Relaxed surfaces of CrTa4Si3 (I4/mcm)

Miller indices refer to the conventional cell with roughly a = 6.4 Å, c = 11.8 Å. A slab's termination, or an adsorbate's site, needn't be the most stable one. Unless it was free, the lattice is the bulk crystal's, which may come from another functional.

A (112) slab (12 Cr, 36 Si and 48 Ta atoms), relaxed in r2SCAN with the first 32 atoms held:
96
Lattice="8.9751 0 0 0 14.978 0 0 0 24.835" pbc="T T F"
Ta 6.731 6.369 11.043
Ta 6.731 13.858 11.043
Si 0 0.289 11.158
Si 4.488 0.289 11.158
Si 5.534 4.034 11.158
Si 7.928 4.034 11.158
Si 0 7.778 11.158
Si 4.488 7.778 11.158
Si 5.534 11.523 11.158
Si 7.928 11.523 11.158
Ta 6.731 1.699 11.273
Ta 6.731 9.188 11.273
Si 2.244 3.316 12.116
Si 2.244 10.805 12.116
Ta 0.752 5.475 12.237
Ta 3.735 5.475 12.237
Ta 0.752 12.964 12.237
Ta 3.735 12.964 12.237
Ta 2.244 0.797 12.478
Ta 2.244 8.286 12.478
Cr 0 2.689 12.954
Cr 4.488 2.689 12.954
Cr 0 10.178 12.954
Cr 4.488 10.178 12.954
Ta 6.731 4.581 13.431
Ta 6.731 12.07 13.431
Ta 5.24 7.392 13.672
Ta 8.223 7.392 13.672
Ta 5.24 14.881 13.672
Ta 8.223 14.881 13.672
Si 6.731 2.062 13.792
Si 6.731 9.551 13.792
Si 1.03 6.708 7.448
Si 3.457 6.708 7.448
Si 1.03 14.197 7.448
Si 3.457 14.197 7.448
Ta 2.244 1.599 7.688
Si 0.032 3.085 7.661
Si 4.455 3.085 7.661
Ta 2.244 9.088 7.688
Si 0.032 10.574 7.661
Si 4.455 10.574 7.661
Ta 2.244 4.43 7.855
Ta 2.244 11.919 7.855
Si 6.731 6.057 8.347
Si 6.731 13.546 8.347
Ta 5.217 0.685 8.674
Ta 8.245 0.685 8.674
Ta 5.217 8.174 8.674
Ta 8.245 8.174 8.674
Ta 6.731 3.439 8.903
Ta 6.731 10.928 8.903
Cr 4.502 5.342 9.277
Cr 8.96 5.342 9.277
Cr 4.502 12.831 9.277
Cr 8.96 12.831 9.277
Ta 2.244 7.265 9.814
Ta 2.244 14.754 9.814
Ta 0.768 2.584 10.136
Ta 3.719 2.584 10.136
Ta 0.768 10.073 10.136
Ta 3.719 10.073 10.136
Si 2.244 4.765 10.258
Si 2.244 12.254 10.258
Ta 2.244 3.69 14.597
Ta 2.244 11.179 14.597
Si 4.499 5.117 14.738
Si 8.964 5.117 14.738
Si 4.499 12.606 14.738
Si 8.964 12.606 14.738
Si 1.054 1.345 14.751
Si 3.433 1.345 14.751
Si 1.054 8.834 14.751
Si 3.433 8.834 14.751
Ta 2.244 6.511 14.862
Ta 2.244 14 14.862
Ta 5.206 2.814 15.745
Ta 8.257 2.814 15.745
Ta 5.206 10.303 15.745
Ta 8.257 10.303 15.745
Si 6.731 0.648 16.119
Ta 6.731 5.507 16.071
Si 6.731 8.137 16.119
Ta 6.731 12.996 16.071
Cr 0.058 7.311 16.398
Cr 4.429 7.311 16.398
Cr 0.058 14.8 16.398
Cr 4.429 14.8 16.398
Ta 2.244 2.047 16.954
Ta 2.244 9.535 16.954
Ta 0.905 4.716 17.077
Ta 3.583 4.716 17.077
Ta 0.905 12.205 17.077
Ta 3.583 12.205 17.077
Si 2.244 6.951 17.618
Si 2.244 14.44 17.618

A (102) slab (12 Cr, 36 Si and 48 Ta atoms), relaxed in r2SCAN:
96
Lattice="6.3463 0 0 0 17.4611 0 0 0 26.9643" pbc="T T F"
Si 2.191 0.592 7.272
Si 4.155 9.322 7.272
Ta 4.37 6.683 7.655
Ta 1.976 15.413 7.655
Ta 1.033 2.791 8.01
Si 3.157 4.4 7.96
Ta 5.313 11.522 8.01
Si 3.19 13.13 7.96
Cr 6.337 0.112 8.228
Cr 0.009 8.842 8.228
Ta 1.075 5.974 8.291
Si 2.346 8.16 8.283
Ta 5.271 14.704 8.291
Si 4 16.891 8.283
Ta 4.125 2.001 8.663
Ta 2.222 10.732 8.663
Ta 5.309 4.4 9.566
Ta 1.037 13.131 9.566
Si 5.548 7.039 9.721
Si 0.798 15.77 9.721
Ta 2.147 0.459 10.031
Ta 4.2 9.189 10.031
Si 6.307 1.992 10.189
Cr 3.195 6.472 10.217
Si 0.039 10.723 10.189
Cr 3.151 15.202 10.217
Ta 2.108 3.587 10.351
Ta 4.238 12.318 10.351
Ta 1.139 8.392 10.734
Ta 5.207 17.122 10.734
Si 0.874 5.777 10.816
Si 5.472 14.508 10.816
Ta 4.226 2.119 11.814
Si 4.036 4.738 11.779
Ta 2.121 10.849 11.814
Si 2.311 13.469 11.779
Ta 5.316 6.907 12.265
Ta 1.03 15.638 12.265
Cr 6.345 4.115 12.412
Si 3.183 8.483 12.378
Cr 0.001 12.846 12.412
Si 3.163 17.214 12.378
Ta 1.046 1.339 12.539
Ta 5.301 10.07 12.539
Si 2.327 3.508 12.962
Ta 2.128 6.117 12.992
Si 4.019 12.238 12.962
Ta 4.219 14.848 12.992
Si 5.5 2.42 14.003
Ta 1.046 8.541 13.974
Si 0.846 11.151 14.003
Ta 5.301 17.272 13.974
Ta 4.219 4.588 14.426
Ta 2.127 13.319 14.426
Cr 3.172 1.812 14.553
Si 6.337 6.175 14.588
Cr 3.175 10.543 14.553
Si 0.01 14.906 14.588
Ta 4.204 7.751 14.701
Ta 2.143 16.482 14.701
Si 0.862 1.19 15.186
Ta 1.053 3.809 15.151
Si 5.484 9.92 15.186
Ta 5.294 12.54 15.151
Si 4.047 0.151 16.15
Si 2.299 8.881 16.15
Ta 2.034 6.267 16.231
Ta 4.312 14.997 16.231
Ta 5.281 2.34 16.614
Ta 1.065 11.071 16.614
Cr 6.325 8.187 16.748
Cr 0.022 16.917 16.748
Si 3.134 3.936 16.776
Si 3.212 12.666 16.776
Ta 5.32 5.469 16.934
Ta 1.026 14.2 16.934
Si 3.972 7.62 17.244
Si 2.375 16.35 17.244
Ta 2.136 1.528 17.4
Ta 4.211 10.258 17.4
Ta 0.952 3.927 18.302
Ta 5.394 12.657 18.302
Cr 3.164 5.816 18.737
Si 0.827 6.498 18.683
Ta 2.098 8.685 18.674
Cr 3.182 14.547 18.737
Si 5.519 15.228 18.683
Ta 4.249 17.415 18.674
Si 6.33 1.528 19.006
Ta 4.206 3.137 18.955
Si 0.017 10.259 19.006
Ta 2.14 11.867 18.955
Ta 5.15 7.976 19.31
Ta 1.196 16.706 19.31
Si 5.365 5.336 19.694
Si 0.982 14.066 19.694

A (101) slab (8 Cr, 24 Si and 32 Ta atoms), relaxed in r2SCAN:
64
Lattice="6.3463 0 0 0 13.567 0 0 0 26.1184" pbc="T T F"
Si 6.336 11.046 7.611
Si 2.33 0.372 7.919
Si 5.477 7.108 7.89
Ta 4.377 9.388 7.946
Ta 0.93 2.479 8.04
Ta 1.016 8.901 8.762
Cr 0.044 0.137 8.913
Ta 4.152 2.164 8.879
Cr 3.232 6.989 8.913
Ta 5.364 4.665 9.03
Ta 2.094 11.517 9.07
Si 0.911 6.352 9.332
Si 4.047 13.192 9.374
Ta 2.135 4.113 9.868
Ta 5.222 10.998 9.965
Si 3.161 9.363 10.213
Si 6.33 2.613 10.35
Ta 2.157 1.08 10.629
Ta 5.368 7.885 10.578
Si 4.025 5.703 10.867
Si 0.824 12.497 10.951
Ta 2.08 7.349 11.515
Ta 5.237 0.556 11.573
Cr 0.013 5.295 11.617
Ta 1.049 9.997 11.712
Cr 3.165 12.174 11.687
Ta 4.23 3.22 11.782
Si 2.326 4.896 12.367
Si 5.486 11.674 12.445
Ta 1.056 2.717 12.738
Ta 4.195 9.483 12.658
Si 6.336 7.955 13.041
Si 3.163 1.158 13.077
Ta 4.229 6.397 13.38
Ta 1.022 13.197 13.459
Si 2.313 11.006 13.673
Si 5.499 4.217 13.751
Ta 1.057 5.894 14.336
Cr 6.338 10.506 14.431
Ta 4.222 12.683 14.406
Cr 3.186 3.819 14.502
Ta 2.064 8.558 14.545
Ta 5.254 1.764 14.603
Si 3.997 10.183 15.167
Si 0.851 3.41 15.251
Ta 2.194 1.229 15.54
Ta 5.33 8.033 15.489
Si 3.157 6.5 15.768
Si 6.334 13.317 15.905
Ta 2.049 11.683 16.153
Ta 5.308 5.001 16.25
Si 0.874 9.489 16.744
Si 4.084 2.762 16.786
Ta 5.267 11.164 17.048
Ta 2.191 4.448 17.088
Cr 0.059 2.125 17.205
Ta 0.98 6.95 17.239
Cr 3.217 8.977 17.205
Ta 4.19 0.213 17.356
Ta 4.103 6.635 18.078
Si 2.303 2.005 18.228
Si 5.503 8.741 18.199
Ta 1.203 13.293 18.172
Si 3.164 11.635 18.507

A (001) slab (4 Cr, 12 Si and 16 Ta atoms), relaxed in r2SCAN with the first 12 atoms held:
32
Lattice="6.3463 0 0 0 6.3463 0 0 0 25.0909" pbc="T T F"
Cr 0 0 11.645
Si 4.02 0.846 11.645
Si 0.846 2.327 11.645
Cr 3.173 3.173 11.645
Si 5.5 4.02 11.645
Si 2.327 5.5 11.645
Ta 2.119 1.055 13.446
Ta 5.292 2.119 13.446
Ta 1.055 4.228 13.446
Ta 4.228 5.292 13.446
Si 0 0 14.643
Si 3.173 3.173 14.643
Ta 4.169 0.995 7.518
Ta 0.995 2.178 7.518
Ta 5.351 4.169 7.518
Ta 2.178 5.351 7.518
Si 0 0 8.619
Si 3.173 3.173 8.619
Ta 2.103 1.07 9.825
Ta 5.276 2.103 9.825
Ta 1.07 4.243 9.825
Ta 4.243 5.276 9.825
Ta 4.223 1.049 15.86
Ta 1.049 2.124 15.86
Ta 5.297 4.223 15.86
Ta 2.124 5.297 15.86
Cr 0 0 17.326
Cr 3.173 3.173 17.325
Si 2.32 0.854 17.789
Si 5.493 2.32 17.789
Si 0.854 4.026 17.789
Si 4.026 5.493 17.789

A (103) slab (16 Cr, 48 Si and 64 Ta atoms), relaxed in r2SCAN:
128
Lattice="6.3463 0 0 0 22.5005 0 0 0 29.3307" pbc="T T F"
Si 2.223 0.715 7.426
Cr 6.263 0.179 8.134
Si 3.898 21.678 8.236
Ta 1.038 2.742 8.437
Ta 4.371 13.889 8.532
Si 0.066 15.424 8.528
Si 3.149 4.282 8.683
Ta 4.319 6.583 8.835
Si 0.92 20.443 8.835
Si 4.126 9.22 8.881
Ta 0.965 17.806 8.9
Ta 4.083 1.79 8.958
Ta 0.835 12.996 9.154
Ta 1.068 5.771 9.317
Ta 4.388 16.904 9.317
Si 2.312 7.927 9.724
Cr 6.325 8.624 9.773
Si 5.417 19.177 9.796
Cr 3.119 19.918 9.803
Ta 5.202 11.303 9.947
Ta 2.066 0.018 10.01
Ta 5.282 4.022 10.276
Ta 2.11 15.245 10.262
Si 6.284 1.569 10.44
Ta 2.143 10.421 10.438
Si 3.143 12.86 10.518
Ta 5.234 21.654 10.539
Si 2.397 17.83 10.844
Ta 2.093 3.075 10.904
Si 5.528 6.585 10.914
Ta 5.32 14.375 10.892
Cr 3.182 5.93 11.334
Cr 0.024 17.223 11.371
Ta 4.159 8.638 11.616
Ta 0.993 19.871 11.597
Si 0.86 5.131 11.76
Si 4.039 16.392 11.766
Ta 4.199 1.327 12.035
Si 0.008 10.118 12.027
Ta 1.039 12.57 12.025
Si 3.131 21.373 12.107
Ta 1.11 7.712 12.171
Ta 4.26 18.972 12.196
Si 4.024 3.912 12.519
Si 0.874 15.172 12.513
Ta 1.022 0.444 12.592
Ta 4.252 11.674 12.582
Cr 6.336 3.188 13.007
Cr 3.185 14.441 12.995
Ta 5.307 5.952 13.389
Si 5.517 13.73 13.44
Ta 2.136 17.214 13.379
Si 2.318 2.479 13.451
Ta 2.121 9.916 13.671
Ta 5.274 21.166 13.69
Si 3.176 7.477 13.789
Si 6.345 18.725 13.785
Ta 2.12 5.039 13.958
Ta 5.304 16.292 13.954
Si 5.481 1.232 14.234
Ta 5.303 9.001 14.239
Si 2.338 12.474 14.219
Ta 2.102 20.252 14.269
Cr 3.159 0.51 14.665
Cr 0.014 11.759 14.667
Ta 4.216 3.268 15.094
Si 4.038 11.037 15.098
Ta 1.071 14.518 15.064
Si 0.835 22.296 15.114
Ta 1.053 7.23 15.374
Ta 4.215 18.477 15.378
Si 6.343 4.792 15.544
Si 3.174 16.044 15.547
Ta 4.245 13.604 15.643
Ta 1.052 2.353 15.662
Ta 4.212 6.317 15.943
Si 0.855 9.79 15.882
Si 4.002 21.04 15.892
Ta 1.037 17.556 15.954
Cr 3.183 9.081 16.326
Cr 6.334 20.329 16.338
Ta 2.151 11.825 16.74
Ta 5.267 0.596 16.75
Si 5.495 8.358 16.813
Si 2.299 19.598 16.82
Ta 5.259 15.798 17.137
Ta 2.063 4.557 17.162
Si 0.042 13.396 17.225
Si 3.165 2.151 17.306
Ta 5.32 10.942 17.298
Ta 2.134 22.2 17.308
Si 2.313 7.138 17.573
Si 5.48 18.377 17.566
Ta 5.361 3.631 17.717
Ta 2.18 14.899 17.736
Cr 6.338 6.339 17.999
Cr 3.149 17.546 17.962
Si 3.991 5.684 18.419
Ta 1.08 9.194 18.429
Ta 4.199 20.395 18.441
Si 0.776 16.939 18.488
Ta 4.285 13.116 18.794
Si 0.029 21.91 18.814
Ta 1.029 1.848 18.894
Si 3.235 10.7 18.893
Ta 4.237 8.247 19.057
Ta 1.062 19.525 19.07
Ta 1.106 12.251 19.323
Ta 4.318 0.966 19.386
Cr 0.054 14.852 19.53
Si 4.102 15.592 19.537
Cr 3.194 3.645 19.561
Si 0.86 4.343 19.608
Ta 2.105 6.499 20.016
Ta 5.132 17.865 20.016
Ta 2.338 21.774 20.178
Ta 5.436 10.479 20.375
Ta 2.207 16.964 20.432
Si 5.393 3.049 20.452
Ta 5.201 5.686 20.498
Si 2.253 14.327 20.498
Si 0.024 7.987 20.65
Si 3.107 19.346 20.804
Ta 5.15 20.879 20.801
Ta 2.134 9.527 20.896
Si 5.622 13.091 21.097
Cr 3.256 12.09 21.199
Si 0.95 11.554 21.907
